Relaxed surfaces of TiSc5B8O2 (P2/m)

Miller indices refer to the conventional cell with roughly a = 5.4 Å, b = 3.1 Å, c = 9.7 Å, beta = 100.6°. A slab's termination, or an adsorbate's site, needn't be the most stable one. Unless it was free, the lattice is the bulk crystal's, which may come from another functional.

A (001) slab (32 B, 8 O, 20 Sc and 4 Ti atoms), relaxed in r2SCAN:
64
Lattice="5.3827 0 0 0 6.2084 0 0 0 33.9705" pbc="T T F"
O 3.593 0.073 7.745
O 0.902 4.594 7.748
Sc 2.656 4.733 8.708
Sc 5.346 6.132 8.711
Sc 2.726 1.497 8.799
Sc 0.044 3.155 8.785
B 0.876 1.547 10.502
B 1.77 3.11 10.534
B 3.598 3.107 10.495
B 4.507 4.665 10.528
B 1.788 6.2 10.528
B 3.615 0.002 10.622
B 4.495 1.545 10.552
B 0.879 4.655 10.628
Sc 2.679 1.556 12.206
Ti 5.38 3.105 12.2
Sc 2.698 4.651 12.221
Ti 0.001 6.207 12.22
B 3.601 0.002 13.942
B 0.879 1.553 13.918
B 4.502 1.552 13.871
B 1.772 3.104 13.889
B 3.602 3.102 13.935
B 0.88 4.655 13.929
B 4.503 4.657 13.869
B 1.773 6.208 13.887
Sc 0.002 0.001 15.639
Sc 2.684 1.552 15.634
Sc 5.38 3.104 15.637
Sc 2.689 4.655 15.634
O 1.792 0 16.984
O 4.486 1.553 16.985
O 1.796 3.104 16.987
O 4.484 4.657 16.985
Sc 3.59 0 18.334
Sc 0.898 1.551 18.336
Sc 3.585 3.105 18.331
Sc 0.903 4.657 18.337
B 2.707 1.551 20.041
B 5.369 3.106 20.029
B 5.368 6.206 20.036
B 1.815 0 20.082
B 4.466 1.552 20.102
B 1.814 3.103 20.084
B 2.708 4.657 20.053
B 4.468 4.656 20.099
Sc 0.89 1.546 21.75
Ti 3.59 0.001 21.771
Ti 3.587 3.103 21.75
Sc 0.909 4.66 21.764
B 2.709 1.55 23.343
B 5.355 3.106 23.349
B 1.818 0.006 23.437
B 4.463 1.56 23.442
B 1.799 3.096 23.443
B 4.474 4.649 23.419
B 5.372 0.003 23.476
B 2.712 4.651 23.469
Sc 3.543 0.05 25.186
Sc 0.861 4.602 25.171
Sc 0.932 1.629 25.262
Sc 3.624 3.028 25.26
O 2.685 1.49 26.223
O 5.377 3.177 26.225

A (001) slab (16 B, 4 O, 10 Sc and 2 Ti atoms), relaxed in r2SCAN with the first 16 atoms held:
32
Lattice="3.1042 0 0 0 5.3827 0 0 0 32.3247" pbc="T T F"
O 0 1.794 12.218
O 1.552 4.485 12.218
Sc 1.552 0.901 13.568
Sc 0 3.586 13.571
B 0 1.814 15.328
B 1.552 2.705 15.273
B 1.552 4.467 15.339
B 0 5.367 15.267
Sc 1.552 0.896 16.985
Ti 0 3.587 16.985
B 1.552 2.708 18.631
B 0 5.361 18.642
B 0 1.808 18.703
B 1.552 4.469 18.697
Sc 1.552 0.891 20.402
Sc 0 3.588 20.399
Sc 1.552 2.692 7.352
Ti 0 0.005 7.627
B 0 1.789 9.061
B 0 3.593 9.136
B 1.552 4.493 9.092
B 1.552 0.893 9.168
Sc 0 0.002 10.864
Sc 1.552 2.69 10.871
O 1.552 2.687 21.765
O 0 5.379 21.767
Sc 0 1.792 23.175
Sc 1.552 4.483 23.175
B 1.552 0.894 24.704
B 0 3.586 24.704
B 1.552 2.689 24.797
B 0 5.381 24.797

A (101) slab (24 B, 6 O, 15 Sc and 3 Ti atoms), relaxed in r2SCAN with the first 16 atoms held:
48
Lattice="3.1042 0 0 0 11.9351 0 0 0 26.4554" pbc="T T F"
B 1.552 7.861 11.75
B 0 0.257 11.903
Sc 0 5.971 12.07
O 1.552 4.349 12.166
Sc 1.552 10.316 12.166
Sc 0 2.727 12.262
B 0 8.441 12.43
B 1.552 0.837 12.582
B 0 9.492 13.928
B 1.552 1.844 14.029
Sc 1.552 7.583 14.217
Ti 0 0 14.316
O 0 5.968 14.316
Sc 1.552 4.352 14.416
B 1.552 10.091 14.604
B 0 2.443 14.705
B 1.552 4.514 7.645
O 1.552 1.035 7.817
Sc 0 2.693 7.765
Sc 1.552 7.093 7.759
B 0 8.931 7.791
Sc 0 11.398 8
B 0 5.137 8.134
B 1.552 9.472 8.324
B 0 6.267 9.603
B 1.552 10.543 9.736
O 0 2.717 9.977
Sc 1.552 4.339 9.962
Sc 1.552 1.098 10.118
Ti 0 8.684 10.058
B 1.552 6.852 10.278
B 0 11.148 10.401
B 1.552 11.087 16.082
B 0 3.487 16.19
Sc 1.552 1.611 16.419
Sc 0 9.21 16.382
Sc 0 5.974 16.517
O 1.552 7.584 16.533
B 0 11.67 16.76
B 1.552 4.065 16.872
B 0 0.884 18.273
B 1.552 5.099 18.374
Ti 0 3.244 18.527
Sc 1.552 10.831 18.492
Sc 1.552 7.582 18.736
O 0 9.221 18.691
B 1.552 1.511 18.77
B 0 5.701 18.845

A (11-3) slab (40 B, 10 O, 25 Sc and 5 Ti atoms), relaxed in r2SCAN:
80
Lattice="6.2137 0 0 0.006 11.9304 0 0 0 24.3092" pbc="T T F"
B 3.112 9.386 7.64
B 0.006 9.458 7.636
B 1.526 1.8 7.73
Sc 1.567 7.569 7.745
Sc 4.659 7.574 7.743
Sc 3.113 11.924 7.726
B 4.684 1.782 7.772
O 0.007 5.923 7.78
O 3.112 5.921 7.787
Ti 6.206 0.035 7.974
Sc 1.559 4.328 7.978
Sc 4.662 4.323 7.977
B 1.548 10.032 8.116
B 4.676 10.038 8.112
B 3.117 2.38 8.251
B 6.21 2.369 8.282
B 1.559 11.109 9.603
B 4.665 11.13 9.606
B 3.126 3.47 9.718
B 6.203 3.483 9.71
O 4.669 7.574 9.95
Sc 3.112 9.193 9.949
O 1.556 7.575 9.952
Sc 0.007 9.191 9.962
Sc 1.564 1.616 10.062
Ti 4.654 1.617 10.076
Sc 3.114 5.955 10.086
Sc 6.216 5.955 10.078
B 3.127 11.695 10.293
B 6.206 11.694 10.291
B 1.571 4.08 10.385
B 4.654 4.062 10.378
B 3.12 0.792 11.782
B 6.205 0.773 11.786
B 4.647 5.092 11.843
B 1.577 5.096 11.869
Sc 1.568 10.828 12.061
Sc 4.666 10.826 12.055
Sc 0.005 3.232 12.155
Ti 3.112 3.232 12.155
Sc 4.662 7.567 12.249
O 0.008 9.198 12.155
O 3.115 9.198 12.155
Sc 1.564 7.569 12.254
B 4.647 1.369 12.44
B 1.577 1.372 12.467
B 0.02 5.692 12.523
B 3.104 5.673 12.527
B 1.57 2.402 13.932
B 4.653 2.384 13.925
B 0.024 6.701 14.018
B 3.103 6.7 14.016
Sc 0.008 0.509 14.231
Sc 3.11 0.509 14.224
Ti 1.57 4.848 14.233
Sc 4.66 4.848 14.247
Sc 0.01 9.204 14.348
Sc 3.118 9.202 14.36
O 1.561 10.821 14.359
O 4.674 10.82 14.357
B 0.021 2.982 14.6
B 3.098 2.995 14.591
B 1.566 7.265 14.704
B 4.671 7.286 14.706
B 0.014 4.096 16.027
B 3.107 4.085 16.058
B 1.554 8.357 16.197
B 4.682 8.363 16.193
Sc 1.562 2.142 16.333
Sc 4.665 2.136 16.331
Ti 0.018 6.43 16.335
O 0.004 0.541 16.53
O 3.113 0.544 16.522
B 1.54 4.683 16.537
B 4.699 4.665 16.579
Sc 3.117 6.471 16.584
Sc 1.572 10.821 16.567
Sc 4.663 10.826 16.564
B 0.011 8.937 16.674
B 3.118 9.009 16.669

A (102) slab (32 B, 8 O, 20 Sc and 4 Ti atoms), relaxed in r2SCAN with the first 30 atoms held:
64
Lattice="3.1042 0 0 0 15.7701 0 0 0 29.5457" pbc="T T F"
Sc 0 9.419 11.797
B 0 2.456 12.04
Ti 0 0 12.332
O 1.552 7.885 12.332
B 0 13.314 12.624
Sc 0 6.351 12.867
B 1.552 14.074 13.111
B 0 3.877 13.194
Sc 1.552 11.556 13.423
B 1.552 4.62 13.69
Sc 1.552 2.144 13.959
O 0 10.029 13.959
B 1.552 15.438 14.229
Sc 1.552 8.501 14.495
B 0 0.411 14.724
B 1.552 5.983 14.807
Sc 0 13.707 15.052
B 0 6.743 15.294
Ti 0 4.287 15.587
O 1.552 12.172 15.587
B 0 1.831 15.879
Sc 0 10.638 16.121
B 1.552 2.592 16.366
B 0 8.164 16.449
Sc 1.552 0.074 16.678
B 1.552 8.907 16.944
Sc 1.552 6.431 17.214
O 0 14.316 17.214
B 1.552 3.955 17.483
Sc 1.552 12.788 17.75
O 0 1.047 7.653
Sc 1.552 15.588 7.971
B 1.552 13.034 8.495
B 0 13.764 8.854
Ti 0 11.469 9.154
Sc 0 1.93 9.508
B 0 9.046 9.511
B 1.552 9.749 9.82
B 0 15.268 10.002
Sc 1.552 7.298 10.136
B 1.552 0.289 10.428
O 0 5.8 10.678
Sc 1.552 13.612 10.767
B 1.552 11.148 10.986
Sc 1.552 4.3 11.203
B 1.552 1.738 11.496
B 0 11.882 11.49
B 0 4.66 18.033
B 1.552 10.291 18.078
Sc 0 2.142 18.327
B 0 11.035 18.573
O 1.552 0.665 18.843
Ti 0 8.606 18.783
B 0 6.159 19.127
Sc 0 14.934 19.398
B 1.552 6.958 19.556
B 0 12.511 19.69
Sc 1.552 4.503 20.03
B 1.552 13.232 20.008
B 1.552 8.358 20.62
Sc 1.552 10.76 20.593
B 0 9.024 21.017
Sc 0 6.596 21.572
O 1.552 5.36 21.885
